Relaxed structures: Pnma Ca2Si(011) on Cmcm Ta3N5(001)

1 cell of Ca2Si(011) on 4 of Ta3N5(001), with [100] along [100]; the film is strained by +2.1% and +0.4% in the plane and −0.5% along its normal. The learned potential PET-MAD placed the film on the substrate, for up to three pairs of terminations. DFT then relaxed up to 6 Å on each side of the interface, with the rest of the substrate held and the rest of the film rigid, and the same atoms of each slab alone.

The interface (48 Ca, 100 N, 24 Si and 60 Ta atoms), relaxed in r2SCAN+rVV10:
232
Lattice="-7.7481 0 0 0 -10.2404 0 0 0 64" pbc="T T F"
N -5.814 -8.221 7.227
N -1.94 -8.221 7.227
N -3.877 -3.101 7.227
N -0.003 -3.101 7.227
Ta -3.877 -8.779 7.493
Ta -0.003 -8.779 7.493
Ta -5.814 -3.659 7.493
Ta -1.94 -3.659 7.493
N -5.813 -5.424 7.949
N -1.939 -5.424 7.949
N -3.876 -0.303 7.949
N -0.002 -0.303 7.949
Ta -5.812 -7 9.053
Ta -1.938 -7 9.053
Ta -3.875 -1.879 9.053
Ta -0.001 -1.879 9.053
N -3.875 -7.733 9.162
N -0.001 -7.733 9.162
N -5.812 -2.613 9.162
N -1.938 -2.613 9.162
N -5.809 -5.583 10.56
N -1.935 -5.583 10.56
N -7.746 -0.463 10.56
N -3.873 -0.463 10.56
N -5.812 -8.254 10.964
N -1.938 -8.254 10.964
N -3.875 -3.133 10.964
N -0.001 -3.133 10.964
Ta -7.745 -8.86 11.162
Ta -3.872 -8.86 11.162
Ta -5.809 -3.74 11.162
Ta -1.935 -3.74 11.162
Ta -5.811 -6.489 12.374
Ta -1.937 -6.489 12.374
Ta -3.874 -1.369 12.374
Ta 0 -1.369 12.374
N -3.874 -7.083 12.514
N 0 -7.083 12.514
N -5.811 -1.963 12.514
N -1.937 -1.963 12.514
N -3.874 -9.759 12.982
N 0 -9.759 12.982
N -5.811 -4.639 12.982
N -1.937 -4.639 12.982
Ta -3.874 -8.224 14.325
Ta 0 -8.224 14.325
N -5.811 -7.547 14.325
N -1.937 -7.547 14.325
Ta -5.811 -3.104 14.325
Ta -1.937 -3.104 14.325
N -3.874 -2.426 14.325
N 0 -2.426 14.325
N -3.874 -9.759 15.669
N 0 -9.759 15.669
N -5.811 -4.639 15.669
N -1.937 -4.639 15.669
N -3.874 -7.083 16.137
N 0 -7.083 16.137
N -5.811 -1.963 16.137
N -1.937 -1.963 16.137
Ta -5.811 -6.489 16.277
Ta -1.937 -6.489 16.277
Ta -3.874 -1.369 16.277
Ta 0 -1.369 16.277
Ta -3.874 -8.872 17.51
Ta 0 -8.872 17.51
Ta -5.811 -3.752 17.51
Ta -1.937 -3.752 17.51
N -5.811 -8.278 17.65
N -1.937 -8.278 17.65
N -3.874 -3.158 17.65
N 0 -3.158 17.65
N -5.811 -5.602 18.118
N -1.937 -5.602 18.118
N -3.874 -0.482 18.118
N 0 -0.482 18.118
N -3.874 -7.814 19.462
N 0 -7.814 19.462
Ta -5.811 -7.136 19.462
Ta -1.937 -7.136 19.462
N -5.811 -2.694 19.462
N -1.937 -2.694 19.462
Ta -3.874 -2.016 19.462
Ta 0 -2.016 19.462
N -5.811 -5.602 20.805
N -1.937 -5.602 20.805
N -3.874 -0.482 20.805
N 0 -0.482 20.805
N -5.811 -8.278 21.273
N -1.937 -8.278 21.273
N -3.874 -3.158 21.273
N 0 -3.158 21.273
Ta -3.874 -8.872 21.413
Ta 0 -8.872 21.413
Ta -5.811 -3.752 21.413
Ta -1.937 -3.752 21.413
Ta -5.811 -6.489 22.646
Ta -1.937 -6.489 22.646
Ta -3.874 -1.369 22.646
Ta 0 -1.369 22.646
N -3.874 -7.083 22.786
N 0 -7.083 22.786
N -5.811 -1.963 22.786
N -1.937 -1.963 22.786
N -3.874 -9.759 23.254
N 0 -9.759 23.254
N -5.811 -4.639 23.254
N -1.937 -4.639 23.254
Ta -3.874 -8.224 24.598
Ta 0 -8.224 24.598
N -5.811 -7.547 24.598
N -1.937 -7.547 24.598
Ta -5.811 -3.104 24.598
Ta -1.937 -3.104 24.598
N -3.874 -2.426 24.598
N 0 -2.426 24.598
N -3.874 -9.759 25.942
N 0 -9.759 25.942
N -5.811 -4.639 25.942
N -1.937 -4.639 25.942
N -3.874 -7.083 26.409
N 0 -7.083 26.409
N -5.811 -1.963 26.409
N -1.937 -1.963 26.409
Ta -5.811 -6.489 26.549
Ta -1.937 -6.489 26.549
Ta -3.874 -1.369 26.549
Ta 0 -1.369 26.549
Ta -0.035 -8.76 27.681
Ta -5.775 -3.64 27.681
Ta -3.844 -8.898 27.796
N -1.951 -8.305 27.803
N -5.774 -8.216 27.849
Ta -1.967 -3.778 27.796
N -3.86 -3.185 27.803
N -0.037 -3.096 27.849
N -1.94 -5.64 28.434
N -3.872 -0.52 28.433
N -5.796 -5.472 28.628
N -0.015 -0.352 28.627
N -0.005 -7.713 29.506
N -5.806 -2.593 29.506
N -3.811 -7.923 29.741
N -2 -2.803 29.741
Ta -5.789 -7.405 29.852
Ta -1.913 -7.168 29.897
Ta -0.022 -2.285 29.852
Ta -3.898 -2.049 29.897
Ta -7.739 -9.669 30.473
Ta -5.82 -4.549 30.473
N -5.92 -9.012 31.078
N -1.73 -9.018 31.082
N -7.639 -3.892 31.078
N -4.081 -3.898 31.081
Ta -3.822 -9.253 31.418
N -5.858 -6.223 31.412
N -2.047 -6.034 31.446
Ta -1.988 -4.133 31.418
N -7.702 -1.103 31.412
N -3.764 -0.914 31.445
Ca -4.222 -5.652 32.925
Ca -1.59 -0.532 32.924
Ca -6.554 -7.973 33.148
Ca -7.003 -2.851 33.147
Si -3.479 -8.468 33.782
Si -2.332 -3.347 33.782
Ca -1.626 -6.036 34.719
Ca -4.183 -0.915 34.724
Si -6.516 -5.49 34.998
Si -7.043 -0.37 34.998
Ca -5.046 -7.812 36.282
Ca -0.765 -2.693 36.281
Ca -1.226 -9.124 36.689
Ca -4.586 -4.004 36.689
Ca -7.554 -5.948 37.786
Ca -6.006 -0.828 37.786
Si -2.873 -6.216 37.891
Si -2.939 -1.096 37.891
Si -6.748 -8.537 39.095
Si -6.811 -3.416 39.094
Ca -3.661 -8.772 39.236
Ca -2.151 -3.651 39.235
Ca -4.992 -5.652 40.298
Ca -0.819 -0.533 40.294
Ca -1.122 -6.827 40.907
Ca -4.69 -1.701 40.911
Ca -6.022 -8.824 41.97
Ca -7.538 -3.706 41.968
Si -2.939 -9.061 42.111
Si -2.873 -3.941 42.111
Si -6.748 -6.261 43.315
Si -6.811 -1.141 43.313
Ca -3.661 -6.497 43.456
Ca -2.151 -1.376 43.455
Ca -0.819 -8.498 44.514
Ca -4.992 -3.377 44.518
Ca -4.69 -9.666 45.131
Ca -1.122 -4.552 45.127
Ca -6.022 -6.549 46.19
Ca -7.538 -1.431 46.188
Si -2.939 -6.786 46.331
Si -2.873 -1.666 46.33
Si -6.811 -9.107 47.533
Si -6.748 -3.986 47.535
Ca -2.151 -9.341 47.675
Ca -3.661 -4.222 47.675
Ca -0.819 -6.223 48.734
Ca -4.992 -1.102 48.737
Ca -1.122 -2.277 49.346
Ca -4.69 -7.391 49.35
Ca -7.538 -9.396 50.408
Ca -6.022 -4.274 50.41
Si -2.873 -9.631 50.55
Si -2.939 -4.511 50.55
Si -6.811 -6.831 51.753
Si -6.748 -1.711 51.754
Ca -2.151 -7.066 51.894
Ca -3.661 -1.947 51.895
Ca -5.051 -9.032 53.003
Ca -0.76 -3.914 53.002
Ca -4.869 -5.217 53.48
Ca -0.943 -0.101 53.474
Ca -0.141 -7.189 54.712
Ca -5.67 -2.066 54.716
Si -3.101 -7.221 54.764
Si -2.71 -2.103 54.763
Si -6.56 -9.659 55.84
Si -7.003 -4.541 55.837
Ca -3.545 -9.831 56.108
Ca -2.267 -4.71 56.109
Ca -5.427 -6.935 56.762
Ca -0.395 -1.82 56.755

The strained slab of Pnma Ca2Si(011) alone (48 Ca and 24 Si atoms), relaxed in r2SCAN+rVV10:
72
Lattice="-7.7481 0 0 0 -10.2404 0 0 0 38.4" pbc="T T F"
Ca -4.252 -6.008 7.287
Ca -1.565 -0.888 7.285
Ca -7.409 -8.216 7.9
Ca -6.153 -3.094 7.9
Si -2.684 -8.42 8.21
Si -3.13 -3.299 8.211
Si -6.576 -5.711 9.244
Si -6.987 -0.591 9.244
Ca -1.796 -5.768 9.318
Ca -4.017 -0.647 9.321
Ca -4.827 -7.746 10.543
Ca -0.988 -2.628 10.541
Ca -1.177 -9.027 11.019
Ca -4.637 -3.908 11.02
Ca -7.505 -5.899 12.133
Ca -6.058 -0.779 12.133
Si -2.874 -6.122 12.267
Si -2.939 -1.001 12.267
Si -6.749 -8.442 13.471
Si -6.812 -3.321 13.47
Ca -3.662 -8.678 13.612
Ca -2.151 -3.556 13.611
Ca -4.992 -5.557 14.674
Ca -0.82 -0.438 14.67
Ca -1.122 -6.732 15.282
Ca -4.691 -1.606 15.287
Ca -6.022 -8.73 16.346
Ca -7.539 -3.611 16.344
Si -2.939 -8.966 16.487
Si -2.874 -3.846 16.486
Si -6.749 -6.167 17.691
Si -6.812 -1.046 17.689
Ca -3.662 -6.403 17.831
Ca -2.151 -1.281 17.831
Ca -0.82 -8.403 18.89
Ca -4.992 -3.282 18.893
Ca -4.691 -9.571 19.506
Ca -1.122 -4.457 19.502
Ca -6.022 -6.455 20.566
Ca -7.539 -1.336 20.564
Si -2.939 -6.691 20.706
Si -2.874 -1.571 20.706
Si -6.812 -9.012 21.909
Si -6.749 -3.892 21.91
Ca -2.151 -9.246 22.05
Ca -3.662 -4.128 22.051
Ca -0.82 -6.128 23.109
Ca -4.992 -1.007 23.113
Ca -4.691 -7.296 23.726
Ca -1.122 -2.182 23.722
Ca -7.539 -9.301 24.783
Ca -6.022 -4.179 24.785
Si -2.874 -9.537 24.926
Si -2.939 -4.416 24.926
Si -6.812 -6.737 26.128
Si -6.749 -1.616 26.13
Ca -2.151 -6.971 26.27
Ca -3.662 -1.852 26.271
Ca -5.051 -8.938 27.379
Ca -0.761 -3.819 27.378
Ca -0.943 -0.007 27.85
Ca -4.869 -5.123 27.855
Si -3.102 -7.127 29.139
Ca -0.141 -7.094 29.087
Ca -5.671 -1.971 29.092
Si -2.711 -2.008 29.139
Si -6.561 -9.565 30.216
Si -7.003 -4.446 30.213
Ca -3.546 -9.736 30.483
Ca -2.268 -4.615 30.484
Ca -5.428 -6.841 31.138
Ca -0.396 -1.726 31.13
